Relaxed structures from a DFT study of gaseous Ag(OH); name: hydroxosilver

They can include metastable forms and fragments. An ion may have rearranged or come apart. Learned potentials proposed many of the starting structures.

The neutral form of Ag(OH) (1 Ag, 1 H and 1 O atoms, singlet), relaxed in ωB97X-D3(BJ):
3
pbc="F F F"
Ag 0.141 0.867 -1.192
O 0.092 -0.608 0.178
H -0.233 -0.259 1.013

The cation of Ag(OH) (1 Ag, 1 H and 1 O atoms, charge +1, doublet), relaxed in ωB97X-D3(BJ):
3
pbc="F F F"
Ag 0.128 1.036 -1.379
O 0.083 -0.568 0.224
H -0.21 -0.468 1.155

The anion of Ag(OH) (1 Ag, 1 H and 1 O atoms, charge -1, doublet), relaxed in ωB97X-D3(BJ):
3
pbc="F F F"
Ag 0.108 0.94 -1.225
O 0.131 -0.652 0.208
H -0.24 -0.288 1.017
